Relaxed point defects in ZrS2Se2Hf (P3m1)

Each is one defect in a periodic cell, named by the atoms that it adds and removes. Nearby atoms may have rearranged, and its site needn't be the most stable one. Unless it was free, the lattice is the bulk crystal's, which may come from another functional.

Zr in place of one Se atom (Hf9S18Se17Zr10, charge +2), loosely relaxed in r2SCAN+rVV10:
54
Lattice="11.1316 0 0 5.5658 9.6402 0 0 0 12.0781" pbc="T T T"
Zr 1.872 3.235 0.047
Zr 5.576 3.247 0.043
Zr 11.182 6.411 0.012
Zr 14.823 6.406 0.022
Zr 7.44 0.009 0.094
Zr 9.293 3.242 0.078
Zr 7.437 6.331 0.054
S 11.096 8.562 1.405
S 14.891 8.569 1.401
S 3.752 2.102 1.492
S 7.424 2.125 1.459
S 11.127 2.085 1.525
S 5.572 5.38 1.468
S 9.284 5.367 1.475
S 12.989 5.352 1.465
S 7.42 8.728 1.537
Zr 1.894 1.201 2.836
Se 5.473 1.07 4.406
Se 9.322 1.079 4.404
Se 3.656 4.179 4.406
Se 11.164 4.197 4.433
Se 7.406 4.274 4.427
Se 5.59 7.543 4.409
Se 12.972 7.49 4.364
Se 9.24 7.556 4.426
Hf 11.122 6.406 5.928
Hf 14.818 6.4 5.935
Hf 12.971 9.633 5.949
Hf 5.568 3.211 6.03
Hf 9.247 3.212 6.028
Hf 7.409 6.405 6.017
Hf 9.324 9.597 6.135
Hf 16.621 9.602 6.109
Hf 12.976 3.252 6.157
S 3.698 2.123 7.411
S 7.404 2.099 7.371
S 11.121 2.118 7.397
S 5.524 5.363 7.356
S 9.292 5.363 7.361
S 12.988 5.393 7.384
S 14.798 8.536 7.353
S 7.4 8.582 7.379
S 11.166 8.551 7.38
Se 1.866 1.112 10.468
Se 5.6 1.135 10.467
Se 9.245 1.125 10.477
Se 3.723 4.297 10.462
Se 7.436 4.309 10.497
Se 11.124 4.296 10.483
Se 5.603 7.468 10.489
Se 9.248 7.473 10.484
Se 12.997 7.516 10.471
Zr 9.367 9.616 11.949
Zr 16.649 9.625 11.942

Zr in place of one Se atom (Hf9S18Se17Zr10, charge +4), loosely relaxed in r2SCAN+rVV10:
54
Lattice="11.1316 0 0 5.5658 9.6402 0 0 0 12.0781" pbc="T T T"
Zr 5.397 3.344 0.029
Zr 9.105 3.298 0.018
Zr 7.202 6.483 0.007
Zr 10.843 0.014 0.145
Zr 12.8 3.42 0.157
Zr 3.591 0.042 0.436
S 7.217 2.177 1.344
S 9.124 5.498 1.335
S 10.984 2.196 1.406
S 5.324 5.48 1.361
S 12.845 5.522 1.4
S 14.606 8.58 1.378
S 3.536 2.289 1.48
S 7.185 8.619 1.48
S 11.099 8.581 1.476
Se 1.947 1.027 4.421
Se 5.749 1.069 4.416
Se 9.386 7.373 4.425
Se 9.399 1.07 4.518
Se 3.863 4.202 4.498
Se 7.627 4.195 4.517
Se 11.208 4.21 4.516
Se 5.727 7.432 4.501
Se 13.114 7.438 4.494
Hf 9.474 9.567 5.795
Hf 1.948 3.197 5.998
Hf 5.775 3.206 6.045
Hf 5.655 9.601 6.002
Hf 7.562 6.31 6.062
Hf 3.842 6.376 6.087
Hf 11.271 6.376 6.1
Hf 13.134 9.575 6.09
Hf 9.432 3.148 6.233
S 3.839 2.027 7.424
S 13.109 5.283 7.435
S 14.984 8.523 7.438
S 7.595 8.55 7.442
S 11.18 8.561 7.401
S 7.524 2.071 7.488
S 5.709 5.294 7.453
S 9.401 5.324 7.501
S 11.387 2.01 7.557
Zr 2.904 0.501 9.201
Se 12.784 7.59 10.335
Se 3.467 4.237 10.415
Se 5.438 7.665 10.416
Se 5.206 1.116 10.481
Se 9.184 1.143 10.465
Se 11.012 4.31 10.478
Se 7.24 4.363 10.467
Se 9.041 7.79 10.483
Zr 14.663 6.495 11.9
Zr 7.247 0.051 12.006
Zr 10.988 6.518 11.989

Zr in place of one Se atom (Hf9S18Se17Zr10, charge +6), loosely relaxed in r2SCAN+rVV10:
54
Lattice="11.1316 0 0 5.5658 9.6402 0 0 0 12.0781" pbc="T T T"
Zr 9.169 3.225 0.027
Zr 7.391 6.31 0.027
Zr 5.595 3.212 0.078
Zr 11.115 6.409 0.101
Zr 14.775 6.41 0.095
Zr 12.944 9.584 0.077
S 11.119 2.035 1.449
S 12.937 5.233 1.418
S 7.34 8.597 1.418
S 11.013 8.574 1.408
S 14.877 8.588 1.389
S 3.549 2.023 1.537
S 7.394 2.107 1.473
S 5.54 5.325 1.468
S 9.207 5.302 1.464
Zr 1.718 0.967 2.674
Se 13.047 7.543 4.339
Se 5.474 1.089 4.519
Se 9.504 1.086 4.503
Se 3.668 4.206 4.515
Se 11.3 4.188 4.508
Se 7.476 4.322 4.497
Se 5.687 7.711 4.499
Se 9.267 7.712 4.506
Hf 7.48 0.046 5.931
Hf 3.77 6.47 5.916
Hf 11.189 6.47 5.88
Hf 5.641 3.273 6.109
Hf 9.322 3.275 6.105
Hf 7.483 6.451 6.1
Hf 13.049 3.504 6.378
Hf 9.551 9.568 6.381
Hf 16.545 9.565 6.388
S 7.485 2.118 7.399
S 5.565 5.443 7.397
S 9.39 5.436 7.39
S 3.729 2.165 7.462
S 11.234 2.165 7.458
S 13.035 5.603 7.488
S 11.356 8.502 7.494
S 14.74 8.514 7.507
S 7.482 8.658 7.454
Se 1.816 1.04 10.387
Se 9.158 1.095 10.436
Se 5.532 7.364 10.448
Se 5.559 1.106 10.463
Se 3.743 4.244 10.486
Se 7.349 4.229 10.478
Se 11.022 4.254 10.465
Se 9.211 7.393 10.457
Se 12.934 7.452 10.523
Zr 16.569 9.558 11.801
Zr 12.949 3.265 11.874
Zr 9.319 9.565 11.855

Zr in place of one Se atom (Hf9S18Se17Zr10, charge -2), loosely relaxed in r2SCAN+rVV10:
54
Lattice="11.1316 0 0 5.5658 9.6402 0 0 0 12.0781" pbc="T T T"
Zr 5.522 3.194 0.045
Zr 9.285 3.215 0.047
Zr 11.113 6.437 0.043
Zr 3.668 0.032 0.103
Zr 7.39 0.029 0.058
Zr 11.132 0.014 0.056
Zr 1.857 3.203 0.088
Zr 3.717 6.405 0.063
Zr 7.426 6.488 0.083
S 7.405 2.122 1.471
S 5.535 5.364 1.475
S 9.272 5.352 1.477
S 12.958 5.36 1.476
S 11.117 8.557 1.481
S 14.82 8.563 1.452
S 11.086 2.149 1.56
S 3.75 2.186 1.578
S 7.385 8.555 1.607
Zr 1.869 1.122 2.755
Se 5.528 1.082 4.407
Se 9.328 1.092 4.415
Se 3.704 4.222 4.424
Se 11.174 4.24 4.439
Se 7.439 4.272 4.43
Se 5.612 7.511 4.419
Se 9.277 7.514 4.439
Se 13.013 7.496 4.383
Hf 5.596 3.224 6.04
Hf 9.283 3.219 6.043
Hf 3.719 6.426 5.992
Hf 7.433 6.391 6.018
Hf 11.17 6.43 5.976
Hf 12.993 9.623 5.994
Hf 1.875 3.247 6.104
Hf 9.326 9.599 6.08
Hf 16.665 9.603 6.057
S 3.728 2.126 7.385
S 7.434 2.114 7.403
S 11.15 2.113 7.381
S 13.017 5.346 7.403
S 5.567 5.359 7.413
S 9.308 5.357 7.39
S 7.418 8.571 7.365
S 11.155 8.584 7.394
S 14.851 8.568 7.386
Se 1.853 1.078 10.517
Se 5.553 1.063 10.492
Se 9.266 1.065 10.503
Se 3.699 4.291 10.486
Se 7.417 4.312 10.544
Se 11.125 4.284 10.495
Se 5.559 7.496 10.513
Se 9.27 7.513 10.504
Se 12.975 7.498 10.509

Zr in place of one Se atom (Hf9S18Se17Zr10, charge +3, atomic moments summing to 0.6 μB), loosely relaxed in r2SCAN+rVV10:
54
Lattice="11.1316 0 0 5.5658 9.6402 0 0 0 12.0781" pbc="T T T"
Zr 5.414 3.316 0.03
Zr 7.236 6.479 0.02
Zr 10.897 0.03 0.099
Zr 12.824 3.368 0.1
Zr 3.608 0.036 0.41
S 9.15 5.47 1.343
S 7.249 2.178 1.352
S 10.997 2.196 1.385
S 5.352 5.465 1.371
S 12.872 5.484 1.363
S 14.652 8.59 1.355
S 3.545 2.29 1.48
S 7.193 8.619 1.48
S 11.122 8.569 1.465
Se 1.943 1.031 4.434
Se 5.711 1.074 4.447
Se 9.379 1.069 4.489
Se 3.856 4.204 4.509
Se 7.576 4.22 4.528
Se 11.202 4.216 4.498
Se 5.709 7.43 4.506
Se 9.361 7.396 4.451
Se 13.11 7.444 4.467
Hf 9.446 9.574 5.868
Hf 1.933 3.197 6.012
Hf 5.639 9.609 6.001
Hf 5.741 3.2 6.084
Hf 7.544 6.333 6.094
Hf 3.82 6.382 6.082
Hf 11.268 6.384 6.078
Hf 13.121 9.577 6.071
Hf 9.402 3.157 6.189
S 13.091 5.292 7.437
S 11.205 8.544 7.393
S 14.965 8.526 7.435
S 3.797 2.027 7.464
S 11.327 2.04 7.515
S 7.523 2.066 7.481
S 5.678 5.31 7.465
S 9.4 5.322 7.483
S 7.559 8.583 7.468
Zr 2.797 0.544 9.365
Se 12.814 7.584 10.346
Se 9.187 1.14 10.447
Se 3.511 4.237 10.399
Se 5.485 7.648 10.404
Se 5.243 1.116 10.481
Se 11.018 4.308 10.453
Se 7.248 4.364 10.464
Se 9.068 7.758 10.486
Zr 14.691 6.49 11.919
Zr 7.266 0.053 12.011
Zr 11.001 6.509 11.981
Zr 9.123 3.293 12.066

Zr in place of one Se atom (Hf9S18Se17Zr10, charge +5, atomic moments summing to 0.5 μB), loosely relaxed in r2SCAN+rVV10:
54
Lattice="11.1316 0 0 5.5658 9.6402 0 0 0 12.0781" pbc="T T T"
Zr 5.569 3.202 0.117
Zr 9.165 3.209 0.065
Zr 7.378 6.312 0.066
Zr 11.112 6.403 0.098
Zr 14.758 6.397 0.09
Zr 12.941 9.562 0.071
S 12.925 5.239 1.436
S 7.325 8.581 1.443
S 11.017 8.559 1.42
S 14.86 8.563 1.401
S 11.114 2.016 1.472
S 7.378 2.078 1.483
S 5.512 5.323 1.488
S 9.214 5.3 1.48
S 3.515 1.993 1.59
Zr 1.678 0.931 2.831
Se 13.06 7.562 4.363
Se 5.529 1.112 4.481
Se 9.479 1.117 4.462
Se 11.278 4.235 4.471
Se 3.713 4.252 4.478
Se 7.49 4.339 4.471
Se 5.697 7.688 4.454
Se 9.295 7.684 4.467
Hf 3.784 6.484 5.931
Hf 11.194 6.48 5.897
Hf 7.495 0.064 5.953
Hf 5.652 3.28 6.081
Hf 9.331 3.283 6.08
Hf 7.495 6.466 6.073
Hf 13.06 3.455 6.272
Hf 9.507 9.613 6.278
Hf 16.627 9.619 6.282
S 3.749 2.184 7.435
S 7.497 2.151 7.402
S 11.236 2.188 7.432
S 5.595 5.447 7.387
S 9.39 5.44 7.384
S 13.057 5.545 7.447
S 7.497 8.661 7.43
S 11.311 8.558 7.455
S 14.819 8.567 7.457
Se 1.809 1.035 10.405
Se 5.535 1.093 10.503
Se 9.157 1.086 10.455
Se 3.725 4.217 10.51
Se 7.335 4.216 10.524
Se 11.016 4.233 10.495
Se 5.525 7.357 10.468
Se 9.193 7.387 10.483
Se 12.924 7.438 10.502
Zr 16.571 9.554 11.836
Zr 12.936 3.241 11.93
Zr 9.288 9.556 11.909
